Relaxed surfaces of Cu2Te14Be13 (Pm)

Miller indices refer to the conventional cell with roughly a = 4.0 Å, b = 4.0 Å, c = 39.9 Å, beta = 89.8°. A slab's termination, or an adsorbate's site, needn't be the most stable one. Unless it was free, the lattice is the bulk crystal's, which may come from another functional.

A (100) slab (39 Be, 6 Cu and 42 Te atoms), relaxed in r2SCAN with the first 29 atoms held:
87
Lattice="4.0398 0 0 0 39.9429 0 0 0 24.5647" pbc="T T F"
Be 0 11.486 11.247
Te 2.02 12.893 11.242
Be 0 17.11 11.227
Te 2.02 18.517 11.222
Be 0 22.734 11.208
Te 2.02 24.141 11.203
Be 0 28.359 11.188
Te 2.02 29.765 11.184
Be 0 33.983 11.171
Te 2.02 35.391 11.15
Cu 0 0.151 11.261
Te 2.02 1.672 11.268
Be 0 5.862 11.267
Te 2.02 7.269 11.261
Cu 2.02 39.009 12.02
Be 2.02 36.806 13.142
Be 2.02 14.305 13.247
Te 0 15.712 13.242
Be 2.02 19.929 13.228
Te 0 21.336 13.223
Be 2.02 25.554 13.208
Te 0 26.96 13.204
Be 2.02 31.178 13.189
Te 0 32.585 13.185
Be 2.02 3.052 13.26
Te 0 4.462 13.282
Be 2.02 8.681 13.267
Te 0 10.088 13.262
Te 0 38.271 13.414
Te 2.02 29.839 7.044
Te 2.02 35.488 6.993
Te 2.02 1.723 7.061
Te 2.02 7.329 7.126
Te 2.02 12.96 7.1
Te 2.02 18.585 7.08
Te 2.02 24.21 7.06
Be 0 34.39 7.641
Be 0 11.853 7.719
Be 0 17.478 7.699
Be 0 23.103 7.68
Be 0 28.732 7.663
Cu 0 0.472 7.794
Be 0 6.22 7.757
Cu 2.02 39.177 8.037
Be 2.02 2.97 9.149
Be 2.02 25.514 9.143
Be 2.02 31.148 9.123
Be 2.02 36.78 9.058
Be 2.02 8.638 9.198
Be 2.02 14.264 9.181
Te 0 15.673 9.239
Be 2.02 19.889 9.162
Te 0 21.297 9.219
Te 0 26.923 9.199
Te 0 32.565 9.172
Te 0 4.404 9.279
Te 0 10.048 9.26
Te 0 38.247 9.325
Te 2.02 12.882 15.246
Te 2.02 18.506 15.226
Te 2.02 24.13 15.207
Te 2.02 29.756 15.189
Be 0 33.967 15.24
Te 2.02 35.387 15.163
Cu 0 0.077 15.338
Te 2.02 1.652 15.34
Be 0 5.855 15.331
Te 2.02 7.26 15.266
Be 0 11.474 15.31
Be 0 17.098 15.292
Be 0 22.722 15.273
Be 0 28.347 15.254
Cu 2.02 39.29 16.528
Be 2.02 25.947 16.734
Be 2.02 31.574 16.716
Be 2.02 9.076 16.794
Be 2.02 14.698 16.773
Be 2.02 20.322 16.753
Be 2.02 37.082 16.813
Be 2.02 3.479 16.863
Te 0 27.058 17.346
Te 0 32.684 17.331
Te 0 10.186 17.405
Te 0 15.809 17.385
Te 0 21.433 17.365
Te 0 4.599 17.453
Te 0 38.105 17.744

A (1 1 -14) slab (78 Be, 12 Cu and 84 Te atoms), relaxed in r2SCAN with the first 58 atoms held:
174
Lattice="5.6995 0 0 0.0917 56.525 0 0 0 24.7483" pbc="T T F"
Cu 2.908 6.123 11.22
Te 4.332 8.212 11.157
Be 2.923 10.184 11.186
Te 4.335 12.202 11.209
Be 2.918 14.205 11.22
Te 4.35 16.206 11.231
Be 2.932 18.208 11.244
Te 4.363 20.21 11.255
Be 2.945 22.211 11.268
Te 4.377 24.213 11.279
Be 2.959 26.215 11.292
Te 4.39 28.217 11.303
Be 2.972 30.218 11.316
Te 4.404 32.221 11.327
Be 2.986 34.222 11.34
Cu 0.944 4.725 11.361
Te 4.417 36.224 11.351
Be 2.999 38.226 11.364
Te 4.431 40.228 11.375
Be 3.013 42.229 11.388
Te 4.444 44.232 11.399
Be 3.026 46.233 11.412
Te 4.458 48.235 11.424
Be 3.04 50.237 11.436
Te 4.47 52.24 11.448
Be 2.995 1.708 11.467
Be 3.052 54.241 11.461
Te 4.494 56.237 11.464
Te 4.23 3.89 11.577
Cu 0.072 8.14 13.234
Te 1.496 10.229 13.171
Be 0.087 12.2 13.2
Te 1.499 14.218 13.223
Be 0.082 16.221 13.233
Te 1.514 18.223 13.245
Be 0.096 20.224 13.257
Te 1.527 22.226 13.269
Be 0.109 24.227 13.281
Te 1.541 26.23 13.293
Be 0.123 28.231 13.305
Te 1.554 30.233 13.317
Be 0.136 32.235 13.329
Te 1.568 34.237 13.341
Cu 3.808 6.742 13.375
Be 0.15 36.238 13.353
Te 1.581 38.241 13.365
Be 0.163 40.242 13.377
Te 1.595 42.244 13.389
Be 0.177 44.246 13.401
Te 1.608 46.248 13.413
Be 0.19 48.249 13.426
Te 1.622 50.252 13.437
Be 0.203 52.253 13.45
Te 1.567 1.728 13.477
Be 0.159 3.724 13.481
Te 1.634 54.256 13.462
Be 0.216 56.257 13.475
Te 1.394 5.906 13.591
Te 4.339 4.09 6.894
Te 4.372 8.169 7.077
Te 4.404 12.202 7.077
Te 4.42 16.217 7.104
Te 4.437 20.228 7.13
Te 4.452 24.235 7.155
Te 4.467 28.24 7.18
Te 4.481 32.243 7.204
Te 4.495 36.246 7.228
Te 4.686 56.25 7.224
Te 4.508 40.246 7.251
Te 4.522 44.244 7.274
Te 4.533 48.237 7.296
Te 4.547 52.216 7.281
Be 3.316 6.111 7.694
Be 3.274 10.203 7.687
Be 3.287 14.215 7.707
Be 3.304 18.222 7.734
Be 3.321 22.227 7.76
Be 3.336 26.232 7.785
Be 3.351 30.235 7.809
Be 3.364 34.238 7.833
Cu 3.338 1.994 7.854
Be 3.377 38.239 7.857
Be 3.39 42.238 7.881
Be 3.401 46.232 7.904
Be 3.405 50.223 7.914
Be 3.511 54.255 7.891
Cu 2.368 56.34 8.271
Te 1.358 6.184 9.112
Be 5.7 8.257 9.125
Cu 5.609 4.01 9.188
Cu 3.099 4.184 9.169
Te 1.449 10.212 9.209
Be 5.718 12.223 9.161
Te 1.461 14.211 9.225
Be 0.04 16.22 9.187
Be 0.058 20.22 9.209
Be 0.074 24.223 9.232
Te 1.478 18.217 9.25
Te 1.493 22.222 9.276
Te 1.507 26.227 9.302
Be 0.089 28.227 9.256
Te 1.521 30.231 9.326
Be 0.103 32.23 9.28
Be 0.116 36.233 9.304
Be 0.129 40.234 9.328
Te 1.535 34.234 9.35
Te 1.549 38.236 9.374
Te 1.562 42.237 9.399
Be 0.141 44.233 9.352
Te 1.574 46.236 9.422
Be 0.15 48.227 9.375
Te 1.586 50.231 9.442
Be 0.117 52.184 9.362
Be 0.159 56.289 9.405
Te 1.622 54.188 9.474
Te 1.421 1.858 9.568
Te 4.386 12.329 15.214
Te 4.393 16.238 15.235
Te 4.353 20.236 15.242
Be 2.893 14.277 15.342
Be 2.94 18.22 15.299
Be 2.93 22.225 15.316
Te 4.36 24.23 15.268
Be 2.941 26.223 15.34
Te 4.372 28.227 15.293
Te 4.386 32.226 15.318
Te 4.399 36.227 15.342
Cu 0.815 9.135 15.378
Cu 2.917 10.259 15.38
Be 2.953 30.222 15.365
Be 2.967 34.223 15.389
Be 2.98 38.224 15.413
Te 4.413 40.229 15.366
Be 2.994 42.227 15.438
Te 4.426 44.232 15.39
Te 4.44 48.236 15.414
Te 4.454 52.24 15.435
Be 2.947 1.734 15.544
Te 4.385 3.733 15.484
Be 3.009 46.231 15.462
Be 3.024 50.236 15.487
Be 3.04 54.246 15.512
Te 4.462 56.25 15.458
Be 2.946 5.731 15.581
Te 4.234 7.898 15.668
Be 0.537 16.228 16.785
Be 0.487 20.242 16.754
Be 0.49 24.229 16.784
Be 0.502 28.222 16.81
Be 0.515 32.219 16.835
Cu 4.827 10.382 16.856
Cu 0.617 12.268 16.898
Be 0.529 36.218 16.859
Be 0.542 40.219 16.883
Be 0.557 44.222 16.907
Be 0.572 48.226 16.931
Be 0.502 3.724 17.025
Be 0.587 52.231 16.951
Be 0.597 56.241 16.975
Be 0.471 7.741 17.145
Te 1.623 18.269 17.37
Te 1.612 22.239 17.392
Te 1.621 26.225 17.416
Te 1.633 30.219 17.44
Te 1.797 14.365 17.49
Te 1.646 34.217 17.464
Te 1.659 38.217 17.488
Te 1.673 42.219 17.512
Te 1.687 46.222 17.535
Te 1.626 1.708 17.611
Te 1.701 50.225 17.557
Te 1.712 54.229 17.577
Te 1.623 5.709 17.657
Te 1.435 9.862 17.805

A (010) slab (39 Be, 6 Cu and 42 Te atoms), relaxed in r2SCAN with the first 29 atoms held:
87
Lattice="4.0205 0 0 -0.1409 39.9426 0 0 0 24.3595" pbc="T T F"
Te 2.121 1.708 11.17
Be 3.883 5.988 11.17
Te 1.872 7.393 11.17
Be 3.881 11.612 11.17
Te 1.871 13.018 11.17
Be 3.88 17.236 11.17
Te 1.87 18.642 11.17
Be 3.88 22.861 11.17
Te 1.87 24.266 11.17
Be 3.88 28.485 11.17
Te 1.869 29.89 11.17
Be 3.88 34.109 11.17
Te 1.87 35.517 11.17
Cu 3.854 39.82 11.17
Cu 0.73 0.965 13.19
Be 1.843 3.172 13.19
Te 3.868 4.58 13.19
Be 1.871 8.8 13.19
Te 3.881 10.206 13.19
Be 1.87 14.424 13.19
Te 3.88 15.83 13.19
Be 1.87 20.049 13.19
Te 3.88 21.454 13.19
Be 1.869 25.673 13.19
Te 3.88 27.078 13.19
Be 1.869 31.297 13.19
Te 3.879 32.702 13.19
Be 1.843 36.926 13.19
Te 3.866 38.299 13.19
Te 1.812 1.848 6.978
Te 1.88 7.448 7.04
Te 1.872 13.096 7.022
Te 1.87 18.722 7.02
Te 1.869 24.347 7.02
Te 1.866 29.971 7.02
Te 1.838 35.547 6.991
Be 3.882 11.986 7.64
Be 3.881 17.614 7.637
Be 3.88 23.24 7.637
Be 3.877 28.864 7.637
Be 3.851 34.451 7.617
Cu 3.806 0.481 7.652
Be 3.892 6.333 7.674
Be 1.842 3.102 9.02
Te 3.793 38.289 9.047
Cu 1.773 0.271 9.076
Be 1.874 8.768 9.099
Be 1.871 14.398 9.107
Be 1.87 20.024 9.111
Be 1.869 25.649 9.112
Be 1.863 31.269 9.115
Be 1.788 36.853 9.075
Te 3.868 4.524 9.208
Te 3.883 10.177 9.18
Te 3.881 15.803 9.177
Te 3.88 21.428 9.176
Te 3.879 27.053 9.176
Te 3.871 32.668 9.184
Te 2.093 1.575 15.249
Be 3.92 5.945 15.221
Te 1.902 7.347 15.211
Be 3.885 11.591 15.241
Te 1.874 12.992 15.187
Be 3.881 17.212 15.246
Te 1.87 18.616 15.184
Be 3.88 22.836 15.247
Te 1.87 24.24 15.184
Be 3.88 28.463 15.248
Te 1.87 29.868 15.186
Te 1.877 35.565 15.229
Be 3.885 34.13 15.256
Cu -0.055 39.719 15.365
Cu 0.089 2.191 16.687
Be 1.886 9.181 16.727
Be 1.872 14.806 16.724
Be 1.87 20.428 16.723
Be 1.87 26.052 16.722
Be 1.872 31.692 16.712
Be 2.018 3.44 16.815
Be 1.889 37.404 16.8
Te 3.895 10.284 17.34
Te 3.882 15.911 17.341
Te 3.88 21.534 17.34
Te 3.88 27.159 17.339
Te 3.882 32.8 17.331
Te 3.998 4.671 17.431
Te -0.119 38.433 17.575

A (011) slab (39 Be, 6 Cu and 42 Te atoms), relaxed in r2SCAN with the first 32 atoms held:
87
Lattice="4.0205 0 0 -0.1409 40.1464 0 0 0 26.1241" pbc="T T F"
Be 1.843 4.172 10.927
Be 3.88 23.964 10.956
Cu 0.73 1.976 11.149
Te 1.87 19.767 11.38
Te 3.866 39.528 11.412
Be 3.88 18.369 11.522
Be 1.843 38.162 11.55
Te 1.871 14.171 11.946
Te 3.879 33.959 11.975
Be 3.881 12.773 12.087
Be 1.869 32.561 12.116
Te 1.872 8.575 12.512
Te 3.88 28.364 12.541
Be 3.883 7.177 12.653
Be 1.869 26.965 12.682
Te 2.121 2.919 13.084
Te 3.88 22.768 13.107
Be 1.87 21.37 13.248
Cu 3.995 1.097 13.268
Te 3.88 17.172 13.673
Te 1.87 36.962 13.701
Be 1.87 15.774 13.814
Be 3.88 35.562 13.843
Te 3.881 11.577 14.239
Te 1.869 31.365 14.267
Be 1.871 10.178 14.38
Be 3.88 29.966 14.409
Te 3.868 5.98 14.805
Te 1.87 25.769 14.833
Be 1.843 4.578 14.946
Be 3.88 24.371 14.975
Cu 0.73 2.382 15.169
Te 0.04 39.331 7.239
Te 1.87 19.527 7.313
Te 1.869 13.844 7.816
Te -0.116 33.626 7.843
Be 3.88 18.501 8.009
Be 2.06 38.325 8.058
Te 1.866 8.24 8.376
Te 3.882 28.016 8.412
Be 3.88 12.81 8.537
Be 1.892 32.584 8.571
Cu 3.646 1.233 8.841
Te 1.694 2.783 8.882
Be 3.876 7.21 9.11
Te 3.88 22.508 9.069
Be 1.872 26.971 9.147
Be 1.87 21.144 9.222
Cu 1.61 0.076 9.459
Te 3.88 16.765 9.676
Te 1.93 36.56 9.684
Be 1.87 15.372 9.754
Be -0.097 35.139 9.78
Te 3.879 11.15 10.248
Be 1.869 9.749 10.325
Be 3.885 29.523 10.338
Te 1.876 30.933 10.281
Te 3.861 5.569 10.833
Te 1.87 25.36 10.887
Te 1.87 20.1 15.385
Be 3.88 18.68 15.599
Be 1.793 38.573 15.639
Te 3.805 39.986 15.577
Te 1.867 14.538 15.944
Te 3.873 34.333 15.968
Be 3.877 13.143 16.15
Be 1.864 32.947 16.165
Te 1.841 8.965 16.496
Te 3.879 28.747 16.547
Be 3.846 7.581 16.712
Be 1.869 27.365 16.716
Be 1.87 21.951 16.774
Cu 3.722 1.778 17.195
Te 3.88 23.119 17.229
Te 1.767 3.296 17.337
Be 1.869 16.466 17.308
Be 3.858 36.278 17.33
Te 3.879 17.641 17.822
Te 1.846 37.43 17.838
Be 1.857 10.907 17.86
Be 3.877 30.71 17.892
Be 1.741 5.399 18.408
Te 3.868 12.07 18.368
Te 1.867 31.868 18.392
Be 3.88 25.152 18.485
Te 3.762 6.554 18.931
Te 1.869 26.286 18.968
